Relaxed structures: Zr3Sr on amorphous SiO2

The learned potential PET-MAD made the oxide and the electrode by melting and quenching. DFT then relaxed the atoms toward forces of 0.1 eV/Å.

A periodic stack of oxide and electrode (O68Si34Sr10Zr29), relaxed in r2SCAN:
141
Lattice="10.5 0 0 0 10.5 0 0 0 25.3428" pbc="T T T"
O 1.413 3.107 0.093
O 6.098 7.782 0.234
Si 1.922 7.23 0.272
O 8.584 8.86 0.358
O 8.063 3.181 0.536
O 1.498 5.674 0.49
Si 4.679 8.547 0.503
Si 2.605 2.453 0.939
O 6.131 1.439 1.139
Si 7.48 7.93 1.066
O 8.165 6.461 1.365
O 1.515 8.162 1.535
Si 7.515 2.112 1.652
O 1.986 1.241 1.809
O 8.617 0.949 1.957
O 3.276 3.513 1.968
O 4.482 8.757 2.107
O 7.058 8.498 2.53
Si 8.428 6.039 2.883
O 10.223 9.395 2.861
Si 1.216 8.74 3.02
O 7.172 2.831 3.094
Si 9.43 0.278 3.201
Si 5.623 8.88 3.238
Si 1.651 1.115 3.386
O 9.307 4.697 3.357
Si 3.343 3.56 3.577
O 0.078 1.331 3.67
O 2.052 10.035 3.696
O 7.044 5.957 3.754
O 9.47 6.998 3.767
O 5.866 10.402 3.762
O 2.993 5.079 4.007
O 1.658 7.537 4.044
O 4.789 3.13 4.109
O 2.362 2.368 4.172
O 8.446 0.053 4.447
Si 6.324 2.917 4.471
O 5.198 8.024 4.524
Si 9.852 5.637 4.627
Si 2.194 6.207 4.874
Si 6.934 0.107 4.979
O 0.794 5.354 5.228
Si 7.152 5.658 5.355
O 6.616 1.642 5.466
O 6.677 4.118 5.529
O 8.743 5.615 5.836
O 6.74 9.461 6.089
O 2.895 6.682 6.193
Si 5.529 8.258 6.189
O 6.457 6.738 6.327
Sr 2.431 9.094 6.567
Sr 1.156 3.117 7.162
Sr 7.216 2.667 8.034
Sr 4.3 5.796 8.069
Sr 8.534 6.942 8.227
Sr 10.06 0.372 9.975
Sr 1.5 7.547 10.258
Zr 1.791 3.735 10.494
Sr 5.577 9.497 10.5
Zr 4.423 2.951 10.566
Zr 9.61 4.266 10.719
Zr 6.667 4.876 10.762
Zr 3.981 5.811 11.712
Zr 7.44 2.244 11.823
Zr 2.539 0.688 12.04
Zr 8.996 7.482 11.959
Zr 6.373 7.129 13.079
Zr 10.054 2.103 13.15
Zr 0.691 5.878 13.241
Zr 2.371 3.353 13.44
Zr 5.263 3.624 13.42
Zr 8.411 4.636 13.597
Zr 3.684 8.691 13.614
Zr 0.625 8.969 13.58
Zr 7.779 9.936 13.593
Zr 4.796 0.81 14.262
Zr 3.29 5.967 14.771
Zr 1.709 1.032 14.952
Zr 7.504 2.289 15.049
Zr 8.78 7.406 15.042
Zr 0.287 3.975 15.544
Zr 6.168 5.375 15.57
Zr 6.005 8.676 15.759
Zr 1.085 7.295 16.107
Zr 3.746 3.314 16.152
Zr 3.174 9.557 16.528
Sr 9.478 10.305 17.024
Zr 4.269 6.809 17.493
Sr 7.763 6.439 18.539
O 3.078 10.257 18.73
Si 4.124 8.926 19.168
O 7.546 0.346 19.399
O 5.475 6.567 19.508
O 9.491 8.945 19.495
O 2.663 2.217 19.603
O 4.219 4.335 19.554
Si 2.488 0.65 19.932
O 5.276 9.969 19.889
O 5.324 2.107 20.003
O 0.948 0.199 20.131
Si 6.144 0.757 20.212
Si 3.947 2.931 20.293
Si 8.204 9.664 20.303
Si 4.889 5.491 20.502
O 3.446 8.479 20.686
Si 0.004 9.549 20.698
O 7.226 8.497 20.869
O 3.293 0.453 21.347
O 9.226 10.271 21.438
O 6.085 4.797 21.47
O 3.664 5.802 21.579
O 6.84 0.872 21.716
O 0.627 8.451 21.695
O 3.589 3.217 21.861
Si 3.679 9.468 21.941
Si 6.531 8.361 22.37
O 5.196 9.289 22.55
Si 3.426 4.617 22.682
O 6.036 6.91 22.779
Si 6.092 5.322 23.035
Si 7.248 1.445 23.173
O 8.182 2.773 23.197
Si 1.058 8.769 23.243
O 2.573 9.334 23.155
O 7.834 8.617 23.287
O 1.988 4.702 23.426
O 4.699 4.786 23.715
O 5.824 1.682 23.899
O 10.351 9.666 23.882
O 7.357 5.008 24
O 8.076 0.474 24.173
O 1.113 7.51 24.237
Si 8.767 9.531 24.228
Si 8.424 3.842 24.412
O 9.946 4.447 24.428
Si 1.05 4.519 24.748
Si 5.137 1.114 25.237
O 4.798 10.027 25.207
O 3.739 1.897 25.309
O 3.492 7.574 25.339

A periodic stack of oxide and electrode (O68Si34Sr10Zr29), relaxed in r2SCAN:
141
Lattice="10.5 0 0 0 10.5 0 0 0 26.3803" pbc="T T T"
O 3.532 0.092 0.126
O 1.412 5.768 0.12
O 2.758 3.479 0.528
O 10.053 7.581 0.824
O 5.158 8.708 0.967
Si 6.493 7.845 1.144
Si 0.447 6.315 1.307
O 7.768 8.806 1.351
Si 4.078 9.804 1.411
O 9.972 10.14 1.599
O 9.956 5.079 1.704
O 1.587 1.355 1.757
Si 9.315 8.674 1.786
Si 2.404 2.765 1.962
O 2.821 8.983 2.011
O 9.752 2.348 2.223
Si 0.102 0.945 2.313
O 4.816 0.327 2.409
O 6.282 6.872 2.431
O 1.305 6.872 2.575
Si 10.292 3.822 2.681
O 1.41 3.764 2.753
O 3.665 2.538 2.932
Si 2.517 7.811 3.085
O 3.751 6.75 3.214
O 9.39 8.09 3.297
Si 4.5 1.323 3.644
Si 5.253 7.146 3.673
O 0.209 0.466 3.855
O 9.778 4.169 4.137
O 5.819 1.986 4.313
O 5.233 8.672 4.264
O 2.26 8.593 4.483
O 3.629 0.5 4.74
O 7.292 4.194 4.892
Si 9.008 7.935 4.862
O 5.681 6.495 5.11
O 7.554 8.471 5.165
Si 8.786 4.732 5.253
Si 0.012 0.075 5.398
O 9.06 6.359 5.361
Si 6.357 2.981 5.505
Si 2.854 9.78 5.489
O 9.996 9.007 5.647
Si 6.032 8.177 5.741
O 1.476 0.004 6.095
O 9.649 1.217 6.104
O 5.152 3.492 6.418
O 7.333 2.154 6.557
O 9.212 3.982 6.647
Sr 4.01 5.487 6.757
O 3.445 9.097 6.798
Si 8.925 2.309 7.159
Sr 1.267 8.59 7.94
Sr 5.856 2.541 8.634
Sr 5.045 8.829 8.691
Sr 9.525 5.209 8.898
Sr 0.514 1.597 9.863
Zr 2.636 6.265 10.211
Zr 5.782 5.598 10.88
Zr 3.713 3.634 11.347
Zr 8.03 9.18 11.378
Zr 2.769 9.255 11.594
Zr 0.278 7.836 11.705
Zr 5.104 0.591 11.792
Zr 1.04 4.446 11.989
Zr 7.274 2.963 12.21
Zr 8.494 5.958 12.253
Zr 5.877 8.106 12.701
Zr 9.903 0.348 12.868
Zr 3.272 6.356 12.975
Zr 2.201 1.513 13.061
Zr 10.014 3.262 13.875
Zr 5.972 5.265 13.937
Zr 4.978 2.511 14.047
Zr 7.144 0.196 14.145
Zr 4.122 9.877 14.321
Zr 8.876 8.495 14.411
Zr 1.382 9.071 14.455
Zr 0.66 6.245 14.743
Zr 2.458 4.036 14.802
Zr 7.695 2.838 15.495
Zr 8.387 5.76 15.462
Zr 6.181 7.922 15.692
Zr 3.38 7.338 15.788
Zr 10.018 0.858 15.934
Zr 10.387 3.956 16.772
Sr 2.864 1.118 16.9
Sr 5.439 4.849 17.544
Sr 6.742 0.242 17.864
Sr 0.007 7.388 17.956
O 10.403 4.795 18.711
Si 0.559 1.244 19.095
O 2.37 1.445 19.411
O 4.871 0.548 20.007
Si 10.05 3.98 20.041
O 0.239 10.296 20.009
O 5.938 5.175 20.107
O 0.155 2.492 20.155
O 8.409 3.831 20.209
Si 3.626 1.679 20.368
O 4.239 3.188 20.446
O 10.391 7.62 20.544
Si 7.379 4.822 20.92
Si 0.079 9.191 21.151
Si 5.06 4.324 21.273
O 0.024 4.986 21.293
O 8.205 6.165 21.311
Si 9.821 6.412 21.558
Si 4.7 10.431 21.552
O 4.01 8.978 21.723
O 3.542 1.073 21.896
O 9.207 9.312 22.045
O 6.479 3.998 22.056
O 1.375 9.155 22.121
O 4.053 5.105 22.237
O 6.057 0.046 22.416
Si 2.775 8.713 22.781
O 10.011 7.061 23.049
O 2.737 7.146 23.165
Si 9.078 8.369 23.393
O 10.23 1.438 23.497
Si 3.791 5.988 23.584
O 7.644 7.695 23.677
Si 6.176 0.176 24.049
O 5.181 6.709 24.013
O 3.087 9.571 24.107
O 7.647 0.782 24.411
Si 9.264 0.56 24.55
O 4.875 1.039 24.511
Si 6.342 7.649 24.635
O 9.492 9.431 24.558
O 2.178 1.419 24.722
O 3.17 5.023 24.729
O 5.938 9.22 24.72
Si 0.674 1.999 24.761
Si 3.416 0.417 24.95
O 0.895 3.587 25.034
O 10.086 1.273 25.807
Si 2.067 4.463 25.793
O 6.684 7.068 26.108

A periodic stack of oxide and electrode (O68Si34Sr10Zr29), relaxed in r2SCAN:
141
Lattice="10.5 0 0 0 10.5 0 0 0 26.6609" pbc="T T T"
O 0.464 1.831 0.036
Si 1.176 9.283 0.161
O 0.993 5.321 0.421
Si 10.364 6.502 0.473
O 0.654 7.881 0.732
O 3.457 4.356 0.899
Si 3.696 2.737 0.966
O 5.623 8.119 0.991
O 1.365 10.288 1.409
Si 1.063 1.378 1.493
O 5.126 2.299 1.587
O 9.226 6.386 1.628
O 2.449 2.139 1.818
O 6.438 10.418 2.084
Si 6.091 8.85 2.355
O 10.462 1.649 2.636
Si 5.856 1.341 2.682
O 7.397 8.01 2.907
Si 8.541 6.835 3.026
O 6.984 2.131 3.508
O 4.851 8.799 3.455
O 4.718 0.899 3.723
O 7.821 5.528 3.707
O 9.72 7.289 4.049
Si 10.174 2.149 4.14
O 9.76 3.723 4.098
Si 4.265 10.041 4.448
O 2.652 10.331 4.626
Si 8.57 4.57 4.803
O 8.991 1.35 4.932
O 1.014 1.964 5.012
Si 7.357 1.88 5.155
O 1.179 6.106 5.504
O 7.578 3.552 5.583
O 3.717 4.918 5.637
Si 10.196 6.832 5.561
Si 2.174 1.027 5.653
O 3.441 2.089 5.902
O 9.176 5.577 5.942
Sr 5.054 7.257 5.873
O 4.835 9.653 5.882
Si 2.372 5.576 6.442
O 10.166 8.074 6.536
Si 3.666 3.537 6.62
Sr 8.413 9.694 6.841
O 1.741 0.494 7.09
O 2.149 4.092 7.177
O 2.988 6.776 7.32
O 4.865 3.382 7.645
Sr 4.971 0.751 7.761
Sr 1.467 8.772 8.107
Sr 7.115 4.419 8.169
Sr 0.589 2.379 8.409
Si 6.37 7.62 8.576
Zr 3.984 6.503 9.376
Zr 8.243 8.711 10.227
Zr 4.534 3.292 10.585
Zr 5.013 9.072 10.746
Zr 1.93 4.901 10.842
Zr 7.425 1.133 10.913
Zr 9.923 5.888 10.939
Zr 2.409 0.953 11.147
Zr 6.859 6.619 11.248
Zr 10.104 10.453 11.209
Zr 1.961 8.142 11.523
Zr 7.418 3.878 11.763
Zr 10.336 2.743 11.915
Zr 4.173 5.899 12.401
Zr 4.922 0.913 12.71
Zr 9.499 7.865 12.998
Zr 2.595 3.355 13.182
Zr 6.992 9.268 13.191
Zr 1.004 0.191 13.759
Zr 1.335 6.177 13.763
Zr 8.387 1.546 13.932
Zr 3.987 8.657 13.854
Zr 9.147 4.784 14.011
Zr 5.721 3.452 14.122
Zr 6.326 6.524 14.573
Zr 3.352 1.524 15.313
Zr 0.533 2.779 15.316
Zr 3.693 5.049 15.388
Zr 5.79 0.31 15.498
Sr 9.234 9.295 16.376
Sr 3.743 8.242 17.226
Sr 6.734 3.513 17.427
Sr 1.969 1.38 18.732
Si 9.17 0.816 19.179
O 10.015 2.388 19.44
O 6.171 2.487 19.415
O 10.468 10.279 19.848
O 0.086 7.509 20.125
O 0.576 4.742 20.274
O 8.074 0.89 20.423
O 5.502 0.12 20.535
Si 6.532 1.454 20.533
Si 10.269 3.355 20.711
Si 10.462 8.997 20.852
Si 0.635 6.22 20.988
O 2.153 6.649 21.425
O 9.018 3.882 21.632
O 3.889 8.709 21.581
O 9.062 8.995 21.633
O 0.697 2.434 21.717
O 1.269 9.078 21.841
Si 5.139 9.725 21.836
O 6.402 2.029 22.086
Si 2.514 8.068 22.166
O 6.448 8.836 22.227
O 10.202 6.104 22.325
Si 7.961 9.001 22.79
Si 9.45 4.793 22.933
O 4.72 0.268 23.025
Si 0.66 2.475 23.35
Si 5.504 1.675 23.366
O 4.538 2.927 23.733
O 8.033 10.356 23.658
O 0.053 3.928 23.757
O 2.641 7.787 23.754
O 8.309 7.799 23.788
O 2.135 2.158 23.873
O 8.243 5.228 23.914
O 10.258 1.374 24.091
Si 3.26 2.925 24.715
O 6.293 1.406 24.761
Si 8.266 6.588 24.82
Si 7.421 0.314 25.086
O 2.649 4.373 25.094
O 4.852 8.187 25.093
Si 3.272 7.928 25.231
Si 10.109 0.934 25.635
O 9.612 6.535 25.709
O 6.985 6.811 25.789
O 0.083 9.892 25.793
O 6.941 9.499 25.887
O 8.543 1.029 26
O 2.575 9.144 26.03
O 3.611 2.167 26.106
Si 6.105 8.145 26.102
O 3.083 6.635 26.176
Si 2.517 5.173 26.502

A periodic stack of oxide and electrode (O68Si34Sr10Zr29), relaxed in r2SCAN:
141
Lattice="10.5 0 0 0 10.5 0 0 0 24.8868" pbc="T T T"
Si 1.439 2.237 0.073
O 3.561 8.696 0.405
Si 7.299 3.897 0.505
O 6.016 4.873 0.505
O 0.014 2.687 0.742
Si 4.539 5.287 1.014
O 8.288 9.229 1.018
O 8.593 4.573 1.189
O 2.525 2.162 1.253
O 6.984 2.534 1.326
O 0.607 5.159 1.425
Si 10.028 3.969 1.6
O 4.535 6.707 1.807
Si 3.442 7.913 1.849
O 1.968 7.3 1.947
O 4.011 4.153 2.019
O 9.866 7.433 2.092
Si 0.655 6.503 2.335
Si 3.528 2.665 2.417
Si 9.103 8.829 2.354
O 4.809 1.658 2.466
Si 6.346 2.087 2.733
O 10.123 9.989 2.821
O 3.6 8.858 3.137
O 9.933 3.648 3.198
O 7.253 0.933 3.446
O 8.004 8.613 3.535
O 6.308 3.33 3.806
O 2.878 2.768 3.881
O 0.619 5.947 3.873
O 7.134 6.085 3.879
O 0.917 1.213 4.361
Si 10.428 4.586 4.423
Si 7.038 7.658 4.363
Si 0.138 10.298 4.359
O 5.599 8.237 4.56
Si 4.093 8.853 4.69
Si 7.819 0.787 4.98
Si 1.835 2.343 5.059
O 0.806 9.091 5.091
O 4.215 10.415 5.147
O 9.222 0.077 5.199
O 0.936 3.736 5.34
Si 6.501 3.129 5.404
O 9.191 5.034 5.381
Si 7.706 5.63 5.352
O 7.896 2.304 5.605
O 3.359 7.947 5.784
O 6.729 0 5.88
O 7.7 7.212 5.877
O 5.318 2.234 6.034
O 6.689 4.596 6.096
Si 5.225 0.591 6.244
O 2.38 2.073 6.52
Sr 9.961 8.216 6.822
Si 2.74 7.626 7.375
O 4.86 0.179 7.715
Sr 1.934 4.334 7.771
Sr 2.538 0.333 8.195
Sr 5.643 8.715 8.806
Sr 9.276 1.481 9.248
Sr 5.967 4.224 9.582
Zr 1.394 7.507 9.612
Zr 9.278 6.023 10.38
Zr 9.21 8.757 10.979
Zr 3.76 6.436 11.346
Zr 1.086 4.546 11.373
Zr 3.529 2.192 11.459
Zr 1.216 10.46 11.468
Zr 6.42 7.305 11.743
Zr 6.567 1.391 12.075
Zr 8.848 3.241 12.052
Zr 4.032 9.507 12.24
Zr 1.148 7.562 12.595
Zr 6.063 4.434 13.197
Zr 8.71 6.671 13.313
Zr 9.52 0.13 13.362
Zr 1.332 2.026 13.506
Zr 3.076 4.326 13.611
Zr 6.873 9.475 13.916
Zr 4.442 1.574 14.3
Zr 4.644 7.374 14.333
Zr 10.16 4.277 14.438
Zr 7.592 2.394 14.673
Zr 2.08 9.636 14.844
Zr 1.651 6.414 15.36
Zr 9.779 8.438 15.45
Zr 7.111 6.017 15.711
Zr 4.492 4.835 16.146
Zr 2.057 3.115 16.282
Si 3.442 7.639 16.922
Sr 10.009 1.115 17.105
Sr 5.54 9.913 17.123
O 7.367 5.389 17.692
Sr 9.817 5.604 17.885
Zr 1.145 8.683 17.865
O 1.424 2.538 18.247
O 4.907 4.464 18.253
Si 6.432 4.593 18.734
O 7.163 3.151 19.101
O 0.534 10.36 19.094
O 1.331 5 19.266
O 9.76 3.464 19.395
Si 0.949 3.472 19.46
Sr 3.418 5.961 19.638
O 8.816 1.077 19.766
Si 8.459 2.655 19.938
O 8.633 6.733 20.007
O 6.306 5.51 20.128
Si 10.021 7.71 20.172
Si 10.018 0.054 20.319
O 9.336 9.143 20.727
O 1.348 3.009 20.996
Si 7.388 6.388 20.975
O 8.182 2.966 21.483
O 6.634 7.732 21.507
O 0.108 7.067 21.617
O 0.178 0.653 21.705
O 2.27 5.104 22.205
O 7.89 5.518 22.242
Si 1.205 3.852 22.365
Si 8.531 4.074 22.593
O 10.148 4.217 22.673
Si 6.24 8.553 22.839
O 4.813 9.406 22.794
O 3.297 7.337 22.923
Si 0.249 7.622 23.113
O 1.041 9.045 23.067
Si 0.455 0.043 23.184
O 7.364 9.525 23.394
Si 2.547 6.033 23.516
O 1.784 3.262 23.756
O 7.783 3.525 23.906
O 9.345 7.887 23.883
Si 4.197 8.309 23.859
O 9.58 0.039 24.03
O 1.103 6.566 24.013
O 5.667 7.557 24.026
O 1.453 0.841 24.159
Si 8.64 9.28 24.335
O 3.49 5.402 24.657

A periodic stack of oxide and electrode (O68Si34Sr10Zr29), relaxed in r2SCAN:
141
Lattice="10.5 0 0 0 10.5 0 0 0 25.5143" pbc="T T T"
Si 0.922 0.524 0.241
O 5.827 4.582 0.387
Si 0.955 6.123 0.619
O 1.637 1.927 0.745
Si 0.652 3.221 0.947
O 7.752 9.685 0.976
O 5.047 7.946 1.184
O 1.071 4.703 1.418
O 1.167 9.909 1.399
O 0.785 7.316 1.713
Si 5.77 5.147 1.874
O 7.048 6.214 2.026
O 10.082 2.787 2.107
O 4.359 5.817 2.341
Si 1.413 8.644 2.397
Si 4.375 7.452 2.564
Si 7.759 9.856 2.574
O 2.953 8.23 2.761
O 6.286 0.004 2.932
O 9.136 0.161 2.98
O 6.42 4.183 3.067
O 9.111 4.958 3.233
Si 7.567 5.352 3.325
Si 9.862 3.569 3.494
O 7.82 8.515 3.496
O 0.676 9.159 3.789
O 5.312 7.746 3.852
Si 10.36 0.059 4.055
O 1.031 1.253 4.102
O 4.43 1.496 4.317
O 0.776 3.864 4.256
Si 5.646 0.422 4.356
Si 6.812 7.735 4.516
O 8.992 2.699 4.553
O 7.327 6.197 4.67
O 6.925 1.112 5.09
Si 1.389 2.555 5.059
O 2.857 3.163 5.436
O 9.654 0.291 5.541
O 5.055 9.864 5.467
Si 3.91 1.924 5.823
Si 9.358 1.877 5.91
O 6.914 8.311 6.019
O 0.343 2.466 6.372
O 2.873 1.004 6.604
Si 6.701 1.407 6.664
O 5.291 2.279 6.715
Sr 0.853 5.457 6.703
Sr 2.612 9.153 6.765
Si 5.733 9.144 6.948
O 8.168 2.139 7.016
O 6.721 0.01 7.459
Sr 4.788 5.647 8.203
Sr 8.675 8.636 8.387
Sr 2.031 1.988 8.87
Sr 8.226 3.362 9.398
Zr 4.947 9.035 9.586
Zr 2.387 7.414 9.933
Zr 0.457 5.535 10.113
Zr 6.683 6.782 10.752
Zr 2.61 10.01 11.208
Zr 4.94 1.551 11.269
Zr 3.209 4.595 11.434
Zr 10.185 8.236 11.458
Zr 0.327 3.209 11.854
Zr 7.235 9.401 11.906
Zr 9.978 0.319 11.995
Zr 6.048 4.469 12.239
Zr 8.954 5.503 12.364
Zr 4.277 7.487 12.361
Zr 7.693 2.14 12.564
Zr 1.347 6.528 13.037
Zr 2.554 1.997 13.144
Zr 4.845 10.217 13.748
Zr 6.92 7.2 14.089
Zr 1.8 9.484 14.113
Zr 5.295 2.507 14.412
Zr 10.082 1.618 14.504
Zr 3.931 5.266 14.475
Zr 9.682 8.84 14.479
Zr 7.399 10.488 14.844
Zr 7.852 4.041 14.892
Zr 0.985 4.098 14.926
Si 9.608 6.116 15.071
Zr 4.256 8.105 15.387
Zr 1.628 6.889 16.128
Sr 2.815 1.129 16.807
Sr 7.776 7.286 17.58
Sr 4.308 5.134 17.922
Sr 9.616 2.258 17.963
O 2.12 6.695 18.242
O 1.608 2.313 18.582
O 6.45 5.594 18.779
O 8.556 3.903 19.056
Si 7.6 4.964 19.71
Si 2.049 6.758 19.831
Si 1.596 1.777 20.064
O 8.494 6.358 20.075
O 2.595 0.46 20.22
O 0.064 1.015 20.216
O 2.972 5.438 20.325
O 9.56 8.677 20.349
O 2.642 8.213 20.37
O 0.611 6.548 20.544
Si 9.638 7.11 20.912
Si 10.015 10.134 20.969
O 1.99 3.002 21.149
O 6.987 4.395 21.129
Si 2.384 9.624 21.125
O 4.503 3.565 21.492
Si 3.023 4.256 21.48
O 8.628 0.095 21.647
O 0.863 9.686 21.761
O 6.623 1.866 22.004
Si 6.06 3.425 21.985
O 9.409 6.853 22.511
O 3.294 9.807 22.454
Si 7.887 1.09 22.67
O 2.768 5.122 22.873
O 9.007 2.171 23.159
O 6.112 3.897 23.521
O 2.099 7.765 23.463
Si 2.582 9.304 23.821
Si 2.914 6.396 23.881
O 7.561 0.224 24.012
Si 9.06 6.757 24.097
O 4.46 6.833 24.183
O 7.855 5.688 24.409
O 1.489 10.362 24.39
O 8.769 8.3 24.527
O 6.249 8.63 24.527
Si 9.262 2.373 24.738
Si 6.988 4.351 24.776
Si 7.619 9.367 24.909
O 10.458 3.428 25.007
O 10.291 6.264 25.031
O 3.693 9.224 24.985
Si 4.867 8.12 25.109
O 7.92 3.107 25.317
O 9.862 0.984 25.433
O 2.368 6.091 25.366

A periodic stack of oxide and electrode (O68Si34Sr10Zr29), relaxed in r2SCAN:
141
Lattice="10.5 0 0 0 10.5 0 0 0 24.5629" pbc="T T T"
Si 6.779 5.468 0.121
O 9.058 3.171 0.216
Si 3.956 6.428 0.302
O 5.601 10.066 0.337
O 3.032 5.086 0.433
O 8.116 10.49 0.428
Si 4.303 0.491 0.718
O 5.431 6.021 0.743
O 0.732 6.097 0.914
Si 0.444 7.688 0.852
O 9.327 7.832 0.919
O 1.012 3.416 1.063
Si 1.699 4.876 1.335
O 7.894 5.527 1.299
O 3.201 10.035 1.406
Si 10.021 2.91 1.477
O 3.483 7.44 1.459
O 4.494 1.68 1.818
Si 8.439 0.571 1.905
O 9.907 1.322 1.886
Si 8.466 6.898 1.929
O 1.223 8.475 2.062
Si 2.838 8.695 2.219
O 7.418 1.791 2.26
O 7.187 7.729 2.494
O 9.486 3.858 2.677
O 1.962 4.902 2.933
O 5.733 3.652 3.125
O 9.533 6.65 3.116
O 8.278 10.002 3.139
Si 4.572 2.429 3.24
Si 6.901 2.551 3.576
Si 7.391 8.743 3.739
O 3.348 8.798 3.776
O 3.138 2.778 3.867
O 5.673 1.619 4.258
Si 9.475 3.838 4.289
Si 2.039 3.975 4.274
O 5.978 9.254 4.34
O 8.132 2.882 4.594
O 0.507 3.368 4.656
Si 9.439 6.821 4.733
O 8.212 7.927 4.896
Si 4.496 8.868 5.01
O 9.131 5.207 5.109
O 2.524 4.793 5.519
O 0.222 7.234 5.542
O 4.606 7.517 5.871
O 4.064 10.023 6.063
Sr 1.413 9.203 6.152
Sr 4.724 5.137 6.295
Sr 6.403 0.657 6.605
Sr 0.728 5.257 7.158
Zr 4.578 8.174 8.103
Zr 3.491 0.365 8.533
Si 2.763 3.002 8.745
Zr 5.523 3.274 9.502
Zr 6.707 6.466 9.631
Zr 1.671 8.106 9.56
Zr 3.528 5.667 9.704
Zr 8.761 9.147 9.744
Zr 0.825 1.062 9.861
Zr 6.109 0.155 10.091
Zr 8.55 2.393 10.244
Zr 9.676 6.281 10.624
Zr 1.112 4.063 10.768
Zr 3.528 2.197 11.255
Zr 4.938 7.987 11.279
Zr 2.877 9.944 11.485
Zr 0.154 8.803 12.141
Zr 4.748 4.856 12.208
Zr 7.604 4.939 12.236
Zr 8.318 0.258 12.419
Zr 6.316 2.297 12.391
Zr 7.741 7.87 12.427
Zr 2.257 6.784 12.46
Zr 1.003 1.228 13.045
Zr 9.676 3.221 13.01
Zr 5.425 10.1 13.44
Zr 10.105 6.026 13.694
Zr 2.116 4.117 13.768
Zr 3.67 1.631 14.296
Zr 2.442 9.357 14.477
Sr 5.237 6.756 15.089
Sr 7.136 2.849 15.69
Sr 8.776 9.533 15.752
Sr 1.018 2.096 16.461
Sr 1.283 6.646 17.012
O 7.455 1.197 17.567
Sr 5.279 10.353 17.759
Si 7.918 8.292 18.575
O 9.645 2.179 18.652
Si 8.016 1.786 18.939
O 6.835 7.028 18.903
O 1.865 2.225 19.072
O 4.569 2.745 19.28
O 7.195 3.19 19.251
O 1.466 6.138 19.6
Si 0.335 2.334 19.732
Si 5.818 3.538 20.023
O 5.543 5.123 20.024
Si 3.18 2.505 20.075
O 5.707 10.134 20.073
O 8.064 8.86 20.173
O 7.963 0.931 20.308
Si 6.479 6.42 20.346
O 0.224 3.825 20.397
O 0.287 1.119 20.75
Si 1.456 4.831 20.682
O 2.783 3.924 20.77
Si 7.122 10.065 20.772
Si 1.742 7.153 20.927
O 3.276 7.563 20.86
O 7.835 5.859 21.075
O 3.396 1.36 21.18
O 0.871 8.441 21.288
O 5.733 7.421 21.405
O 5.75 3.048 21.572
O 1.446 5.871 21.938
Si 4.336 7.935 22.031
Si 0.36 0.88 22.336
O 8.201 2.885 22.316
O 4.107 9.508 22.369
Si 3.334 0.422 22.505
Si 8.528 6.197 22.491
O 9.316 7.569 22.48
O 7.087 9.936 22.463
Si 10.466 8.643 22.644
O 9.867 10.156 22.7
O 1.759 0.225 22.754
Si 6.681 2.912 22.871
O 9.534 4.978 22.933
O 0.168 2.366 22.97
Si 9.425 3.388 23.223
O 3.972 7.099 23.389
O 7.342 6.455 23.552
O 6.432 1.59 23.706
Si 6.854 0.058 23.94
O 3.799 1.143 23.882
O 6.472 4.072 23.964
O 0.856 8.306 23.97
